Relaxed structures from a DFT study of C on As's site at the As core of the Lomer edge dislocation in GaAs (F-43m)

They can include metastable forms and reference structures, such as a clean host or a free molecule. Learned potentials proposed many of the starting structures, and made any amorphous part.

The defect in the dipole's cell (As279CGa280, charge +1), relaxed in r2SCAN:
560
Lattice="19.9079 -20.1493 -2.0116 19.9108 20.1493 1.9971 0 0 16.0337" pbc="T T T"
Ga 19.912 -17.997 -0.009
As 22.023 -16.567 -0.012
As 18.025 -16.51 -0.01
Ga 24.439 -12.285 -0.012
Ga 20.448 -12.25 -0.011
Ga 16.555 -12.133 -0.009
Ga 12.644 -11.998 -0.006
As 26.517 -10.885 -0.011
As 22.462 -10.812 -0.012
As 10.618 -10.685 -0.004
As 14.639 -10.678 -0.009
As 18.542 -10.748 -0.01
Ga 8.619 -6.676 0
Ga 12.603 -6.677 -0.008
Ga 16.51 -6.57 -0.009
Ga 20.387 -6.475 -0.01
Ga 24.396 -6.462 -0.01
Ga 28.478 -6.371 -0.01
Ga 32.577 -6.371 -0.01
As 10.615 -5.368 -0.003
As 6.713 -5.228 0
As 14.513 -5.227 -0.006
As 18.367 -5.04 -0.008
As 22.332 -5.022 -0.009
As 26.37 -4.964 -0.009
As 34.683 -4.965 -0.01
As 30.527 -4.843 -0.011
Ga 9.389 -1.246 -0.004
Ga 11.825 -1.248 0
Ga 5.538 -0.827 -0.001
Ga 15.682 -0.826 -0.004
Ga 1.523 -0.742 0
Ga 19.706 -0.741 -0.006
Ga 23.752 -0.689 -0.006
Ga 37.302 -0.687 -0.012
Ga 27.864 -0.562 0.008
Ga 33.193 -0.561 0.005
As 19.541 -19.402 1.996
Ga 18.283 -15.095 1.99
Ga 22.255 -15.143 1.992
As 20.325 -13.673 1.991
As 24.347 -13.741 1.991
As 16.478 -13.505 1.996
Ga 18.546 -9.358 1.995
Ga 22.469 -9.366 1.993
Ga 26.51 -9.392 1.993
Ga 10.615 -9.338 1.99
Ga 14.633 -9.34 1.995
As 8.607 -8.018 2.003
As 12.627 -8.018 1.996
As 16.585 -7.937 1.997
As 20.484 -7.897 1.995
As 24.475 -7.924 1.994
As 28.517 -7.872 1.994
Ga 10.604 -4.038 2.001
Ga 6.828 -3.868 2.006
Ga 14.389 -3.867 1.997
Ga 18.172 -3.629 1.996
Ga 22.15 -3.591 1.996
Ga 26.245 -3.503 1.995
Ga 34.81 -3.503 1.993
Ga 30.53 -3.345 1.993
As 8.78 -2.523 1.998
As 12.438 -2.523 2.006
As 5.104 -2.219 2.002
As 16.118 -2.217 2
As 20.059 -2.148 1.998
As 24.074 -2.11 1.996
As 36.978 -2.11 1.991
As 28.24 -2 1.994
As 32.815 -2 1.992
Ga 8.176 1.903 2
Ga 13.043 1.901 2.004
Ga 4.037 2.096 2.002
Ga 17.19 2.093 2.001
Ga 21.228 2.15 1.999
Ga 25.211 2.217 1.998
Ga 35.846 2.22 1.99
Ga 29.014 2.965 1.992
Ga 32.045 2.967 1.991
As 10.614 3.099 2.002
As 6.232 3.46 1.999
As 14.996 3.454 2.005
As 19.117 3.577 2.003
As 23.119 3.636 2
As 26.837 3.96 1.995
As 34.22 3.962 1.99
C 30.528 4.212 1.993
Ga 8.603 7.717 2.001
Ga 12.631 7.717 2.002
Ga 16.702 7.86 2.003
Ga 20.694 7.895 2.002
Ga 24.589 8.014 1.999
Ga 28.501 8.15 1.995
As 10.618 9.241 2.001
As 14.627 9.263 2.002
As 18.68 9.332 2.003
As 22.601 9.397 2.001
As 26.508 9.471 1.999
Ga 24.629 13.577 2
Ga 16.75 13.686 2.001
Ga 20.755 13.672 2
As 18.81 15.125 1.999
As 22.773 15.105 1.998
Ga 30.529 5.335 3.629
As 29.294 1.425 3.948
As 31.765 1.427 3.948
As 32.459 6.766 3.949
Ga 19.939 -18 3.999
As 22.039 -16.566 3.996
As 18.065 -16.506 3.997
Ga 20.444 -12.25 3.996
Ga 24.437 -12.285 3.996
Ga 16.55 -12.137 3.998
Ga 12.597 -12.037 3.955
As 26.515 -10.885 3.997
As 22.459 -10.813 3.996
As 10.618 -10.678 3.996
As 14.608 -10.713 3.98
As 18.536 -10.749 3.999
Ga 8.621 -6.678 4.007
Ga 12.602 -6.679 3.999
Ga 16.51 -6.57 4.001
Ga 20.387 -6.475 3.999
Ga 24.396 -6.462 3.998
Ga 28.478 -6.371 3.998
Ga 32.577 -6.371 3.997
As 10.615 -5.369 4.005
As 6.714 -5.23 4.008
As 14.512 -5.229 4.003
As 18.367 -5.04 4.001
As 22.332 -5.023 4
As 26.37 -4.964 3.997
As 34.683 -4.965 3.996
As 30.527 -4.843 3.997
Ga 9.389 -1.247 4.005
Ga 11.825 -1.249 4.009
Ga 5.538 -0.827 4.007
Ga 15.682 -0.827 4.004
Ga 1.524 -0.743 4.007
Ga 19.705 -0.743 4.002
Ga 23.75 -0.687 3.998
Ga 37.303 -0.686 3.992
Ga 27.866 -0.564 3.982
Ga 33.19 -0.562 3.979
As 7.739 0.518 4.003
As 13.484 0.514 4.01
As 3.665 0.692 4.006
As 17.563 0.689 4.006
As 21.6 0.746 4.004
As 25.644 0.825 4.003
As 35.411 0.827 3.995
Ga 10.616 4.63 4.005
Ga 6.403 4.906 4.003
Ga 14.826 4.902 4.007
Ga 18.884 5.002 4.005
Ga 22.861 5.051 4
Ga 26.689 5.33 3.988
Ga 34.368 5.333 3.983
As 8.582 6.209 4.005
As 12.65 6.208 4.006
As 16.793 6.402 4.008
As 20.817 6.47 4.005
As 24.668 6.641 4.003
As 28.598 6.765 3.953
Ga 10.619 10.749 4.005
Ga 14.635 10.756 4.005
Ga 18.674 10.78 4.006
Ga 22.596 10.788 4.005
Ga 26.508 10.809 4.003
As 16.669 12.222 4.005
As 20.658 12.248 4.005
As 24.557 12.21 4.005
As 12.628 12.277 4.005
Ga 22.964 16.518 4.003
Ga 18.993 16.557 4.003
As 21.08 18 4.001
As 30.528 4.325 5.883
As 19.545 -19.401 6.004
Ga 18.291 -15.092 6.001
Ga 22.259 -15.142 6.001
As 20.33 -13.671 6.001
As 24.349 -13.74 6
As 16.477 -13.511 6.003
Ga 14.621 -9.361 5.987
Ga 18.543 -9.36 6.003
Ga 22.467 -9.366 6.001
Ga 26.509 -9.392 6.001
Ga 10.615 -9.343 6.003
As 8.608 -8.023 6.009
As 12.626 -8.024 6.002
As 16.573 -7.95 5.998
As 20.481 -7.898 6.003
As 24.474 -7.925 6.002
As 28.516 -7.872 6.001
Ga 10.604 -4.04 6.011
Ga 6.828 -3.87 6.014
Ga 14.389 -3.869 6.006
Ga 18.171 -3.632 6.007
Ga 22.15 -3.591 6.003
Ga 26.247 -3.499 5.996
Ga 34.808 -3.499 5.994
Ga 30.53 -3.341 5.999
As 8.781 -2.524 6.007
As 12.438 -2.525 6.015
As 5.105 -2.22 6.011
As 16.118 -2.218 6.009
As 20.058 -2.149 6.006
As 24.074 -2.108 6.002
As 36.978 -2.108 5.996
As 28.243 -1.989 5.989
As 32.812 -1.989 5.986
Ga 8.18 1.903 6.008
Ga 13.039 1.901 6.012
Ga 4.048 2.096 6.01
Ga 17.179 2.092 6.009
Ga 21.202 2.147 6.007
Ga 25.151 2.217 6.003
Ga 35.905 2.22 5.995
Ga 28.822 2.703 5.986
Ga 32.237 2.706 5.985
As 10.614 3.1 6.01
As 6.238 3.461 6.007
As 14.989 3.454 6.013
As 19.101 3.578 6.011
As 23.079 3.64 6.008
As 26.785 3.947 5.993
As 34.272 3.95 5.988
Ga 8.603 7.717 6.009
Ga 12.632 7.717 6.01
Ga 16.704 7.86 6.011
Ga 20.698 7.894 6.009
Ga 24.595 8.01 6.006
Ga 28.548 8.112 5.956
As 10.618 9.241 6.009
As 14.628 9.262 6.01
As 18.683 9.331 6.01
As 22.607 9.395 6.009
As 26.538 9.436 5.987
Ga 24.628 13.577 6.01
Ga 16.75 13.686 6.009
Ga 20.755 13.671 6.009
As 18.811 15.125 6.007
As 22.773 15.105 6.008
Ga 30.529 5.556 7.949
Ga 19.942 -18.001 8.008
As 22.04 -16.565 8.005
As 18.068 -16.506 8.007
Ga 24.439 -12.285 8.005
Ga 20.448 -12.249 8.006
Ga 16.551 -12.141 8.008
Ga 12.627 -11.993 8.011
As 26.516 -10.884 8.006
As 18.537 -10.751 8.007
As 22.461 -10.811 8.006
As 10.618 -10.675 8.013
As 14.633 -10.685 8.008
Ga 8.62 -6.685 8.016
Ga 12.603 -6.686 8.008
Ga 16.501 -6.585 8.008
Ga 20.385 -6.475 8.007
Ga 24.395 -6.461 8.004
Ga 28.477 -6.37 8.005
Ga 32.578 -6.371 8.005
As 10.615 -5.375 8.014
As 6.716 -5.233 8.016
As 14.51 -5.232 8.011
As 18.359 -5.05 8.008
As 22.331 -5.022 8.007
As 26.37 -4.96 8.002
As 34.683 -4.962 8
As 30.527 -4.843 8.003
Ga 9.389 -1.247 8.012
Ga 11.825 -1.25 8.016
Ga 5.54 -0.828 8.015
Ga 15.68 -0.827 8.012
Ga 1.527 -0.743 8.015
Ga 19.703 -0.743 8.01
Ga 23.747 -0.692 8.007
Ga 37.307 -0.69 8.001
Ga 27.843 -0.602 8.004
Ga 33.214 -0.601 8.001
As 7.74 0.518 8.011
As 13.483 0.515 8.018
As 3.667 0.692 8.014
As 17.561 0.689 8.014
As 21.596 0.747 8.011
As 25.636 0.827 8.008
As 35.419 0.829 8
As 29.29 1.37 8.001
As 31.771 1.374 8
Ga 10.616 4.631 8.014
Ga 6.405 4.907 8.012
Ga 14.824 4.902 8.016
Ga 18.88 5.003 8.014
Ga 22.853 5.053 8.011
Ga 26.684 5.306 8
Ga 34.373 5.309 7.995
As 8.583 6.209 8.013
As 12.649 6.208 8.014
As 16.79 6.403 8.017
As 20.812 6.473 8.015
As 24.669 6.635 8.01
As 28.527 6.833 7.998
As 32.529 6.834 7.994
Ga 10.619 10.749 8.013
Ga 14.636 10.756 8.014
Ga 18.676 10.779 8.014
Ga 22.599 10.785 8.013
Ga 26.521 10.788 7.995
As 16.67 12.222 8.013
As 20.661 12.247 8.013
As 24.569 12.196 8.006
As 12.629 12.277 8.013
Ga 22.966 16.516 8.013
Ga 18.993 16.558 8.011
As 21.082 17.999 8.01
As 19.545 -19.402 10.012
Ga 18.291 -15.093 10.012
Ga 22.259 -15.142 10.01
As 20.33 -13.671 10.01
As 24.349 -13.74 10.009
As 16.477 -13.512 10.013
Ga 14.621 -9.361 10.028
Ga 18.544 -9.359 10.011
Ga 22.469 -9.364 10.01
Ga 26.509 -9.391 10.011
Ga 30.527 -9.399 10.011
Ga 10.615 -9.342 10.023
As 8.608 -8.023 10.024
As 12.626 -8.023 10.017
As 16.573 -7.95 10.018
As 20.482 -7.897 10.011
As 24.476 -7.921 10.011
As 28.517 -7.87 10.011
Ga 10.604 -4.041 10.015
Ga 6.828 -3.87 10.021
Ga 14.388 -3.87 10.012
Ga 18.169 -3.632 10.01
Ga 22.148 -3.592 10.012
Ga 26.24 -3.509 10.011
Ga 34.815 -3.51 10.009
Ga 30.53 -3.352 10.01
As 8.781 -2.525 10.014
As 12.437 -2.525 10.023
As 5.106 -2.22 10.018
As 16.117 -2.219 10.016
As 20.056 -2.15 10.013
As 24.072 -2.11 10.012
As 36.98 -2.11 10.007
As 28.236 -2.008 10.011
As 32.819 -2.007 10.008
Ga 8.181 1.903 10.016
Ga 13.038 1.901 10.021
Ga 4.049 2.095 10.018
Ga 17.177 2.092 10.017
Ga 21.199 2.146 10.015
Ga 25.143 2.211 10.014
Ga 35.913 2.213 10.006
Ga 28.805 2.696 10.01
Ga 32.255 2.7 10.01
As 10.614 3.1 10.018
As 6.239 3.461 10.015
As 14.989 3.454 10.022
As 19.099 3.578 10.02
As 23.076 3.64 10.017
As 26.777 3.944 10.012
As 34.281 3.948 10.007
As 30.528 4.303 10.01
Ga 8.603 7.718 10.018
Ga 12.631 7.717 10.019
Ga 16.702 7.86 10.02
Ga 20.694 7.896 10.019
Ga 24.593 8.006 10.016
Ga 28.519 8.155 10.012
As 10.618 9.242 10.018
As 14.627 9.263 10.019
As 18.681 9.333 10.02
As 22.606 9.393 10.018
As 26.513 9.463 10.015
Ga 24.638 13.562 10.016
Ga 16.75 13.687 10.015
Ga 20.757 13.671 10.016
As 18.812 15.125 10.015
As 22.781 15.095 10.014
Ga 19.94 -18.001 12.016
As 22.039 -16.566 12.014
As 18.065 -16.507 12.016
Ga 20.445 -12.25 12.016
Ga 24.438 -12.285 12.014
Ga 16.55 -12.136 12.017
As 26.516 -10.884 12.014
As 22.459 -10.812 12.014
As 10.618 -10.678 12.03
As 14.609 -10.713 12.036
As 18.537 -10.749 12.015
Ga 8.621 -6.678 12.026
Ga 12.602 -6.679 12.018
Ga 16.51 -6.569 12.015
Ga 20.387 -6.475 12.015
Ga 24.397 -6.46 12.017
Ga 28.478 -6.37 12.016
Ga 32.577 -6.371 12.016
As 10.615 -5.368 12.022
As 6.714 -5.23 12.025
As 14.512 -5.228 12.019
As 18.367 -5.04 12.016
As 22.332 -5.022 12.016
As 26.371 -4.96 12.02
As 34.682 -4.961 12.018
As 30.527 -4.843 12.018
Ga 9.389 -1.248 12.02
Ga 11.824 -1.25 12.024
Ga 5.539 -0.828 12.023
Ga 15.68 -0.827 12.02
Ga 1.527 -0.745 12.023
Ga 19.702 -0.744 12.018
Ga 23.746 -0.692 12.018
Ga 37.307 -0.691 12.012
Ga 27.843 -0.603 12.018
Ga 33.214 -0.601 12.015
As 7.74 0.518 12.019
As 13.483 0.514 12.026
As 3.667 0.692 12.022
As 17.561 0.689 12.022
As 21.596 0.746 12.019
As 25.636 0.827 12.019
As 35.419 0.829 12.011
As 29.29 1.37 12.019
As 31.771 1.374 12.019
Ga 10.616 4.631 12.023
Ga 6.405 4.907 12.021
Ga 14.824 4.902 12.025
Ga 18.88 5.002 12.024
Ga 22.853 5.053 12.022
Ga 26.685 5.305 12.025
Ga 34.373 5.308 12.02
As 8.583 6.209 12.022
As 12.649 6.208 12.023
As 16.791 6.403 12.025
As 20.812 6.472 12.024
As 24.67 6.634 12.021
As 28.527 6.833 12.025
As 32.53 6.834 12.022
Ga 14.636 10.757 12.023
Ga 18.675 10.781 12.024
Ga 22.599 10.786 12.022
Ga 26.521 10.788 12.036
As 16.669 12.225 12.022
As 20.66 12.248 12.021
As 24.569 12.196 12.026
As 12.628 12.279 12.022
Ga 22.967 16.515 12.016
Ga 18.995 16.557 12.019
As 21.083 17.998 12.016
Ga 12.598 -12.037 12.067
Ga 30.529 5.557 12.07
As 19.539 -19.401 14.02
Ga 18.283 -15.095 14.023
Ga 22.255 -15.143 14.019
As 20.326 -13.673 14.019
As 24.347 -13.741 14.017
As 16.479 -13.505 14.02
Ga 18.546 -9.358 14.019
Ga 22.469 -9.366 14.018
Ga 26.51 -9.392 14.019
Ga 10.615 -9.338 14.035
Ga 14.633 -9.34 14.019
As 8.607 -8.018 14.03
As 12.627 -8.018 14.023
As 16.584 -7.937 14.019
As 20.484 -7.897 14.019
As 24.475 -7.924 14.019
As 28.517 -7.871 14.019
Ga 10.604 -4.038 14.026
Ga 6.827 -3.868 14.03
Ga 14.389 -3.867 14.022
Ga 18.172 -3.629 14.021
Ga 22.15 -3.591 14.021
Ga 26.248 -3.498 14.026
Ga 34.808 -3.499 14.024
Ga 30.529 -3.339 14.022
As 8.78 -2.523 14.023
As 12.438 -2.523 14.032
As 5.104 -2.218 14.027
As 16.118 -2.217 14.025
As 20.059 -2.147 14.023
As 24.074 -2.108 14.023
As 36.978 -2.109 14.018
As 28.242 -1.988 14.035
As 32.813 -1.988 14.032
Ga 8.18 1.903 14.024
Ga 13.039 1.901 14.029
Ga 4.048 2.095 14.026
Ga 17.178 2.092 14.026
Ga 21.201 2.146 14.024
Ga 25.151 2.217 14.024
Ga 35.905 2.22 14.016
Ga 28.823 2.702 14.034
Ga 32.238 2.706 14.034
As 10.614 3.099 14.027
As 6.238 3.46 14.024
As 14.989 3.454 14.03
As 19.101 3.578 14.028
As 23.079 3.639 14.026
As 26.786 3.946 14.032
As 34.273 3.95 14.027
Ga 8.603 7.717 14.026
Ga 12.632 7.717 14.027
Ga 16.703 7.86 14.029
Ga 20.698 7.894 14.029
Ga 24.594 8.011 14.024
As 10.618 9.242 14.026
As 14.627 9.263 14.027
As 18.683 9.331 14.028
As 22.607 9.396 14.025
As 26.538 9.436 14.043
Ga 24.628 13.577 14.023
Ga 16.749 13.688 14.028
Ga 20.755 13.672 14.025
As 18.81 15.126 14.024
As 22.773 15.106 14.022
As 30.528 4.325 14.136
Ga 28.548 8.112 14.068
As 7.739 0.519 16.028
As 13.485 0.515 16.035
As 3.664 0.692 16.03
As 17.564 0.689 16.031
As 21.602 0.747 16.028
As 25.643 0.826 16.025
As 35.412 0.828 16.017
Ga 10.616 4.63 16.031
Ga 6.403 4.906 16.029
Ga 14.825 4.902 16.033
Ga 18.884 5.002 16.033
Ga 22.861 5.051 16.033
Ga 26.688 5.331 16.037
Ga 34.369 5.334 16.032
As 8.582 6.209 16.03
As 12.65 6.208 16.031
As 16.793 6.402 16.034
As 20.817 6.47 16.033
As 24.667 6.642 16.027
Ga 10.619 10.749 16.031
Ga 14.635 10.756 16.031
Ga 18.674 10.78 16.032
Ga 22.596 10.788 16.03
Ga 26.508 10.809 16.027
As 16.669 12.222 16.031
As 20.658 12.248 16.029
As 24.557 12.21 16.027
As 12.628 12.277 16.031
Ga 22.964 16.518 16.028
Ga 18.993 16.557 16.029
As 21.08 18.001 16.026
As 29.295 1.424 16.072
As 31.766 1.427 16.071
As 28.598 6.765 16.071
As 32.459 6.766 16.067
Ga 30.529 5.335 16.39
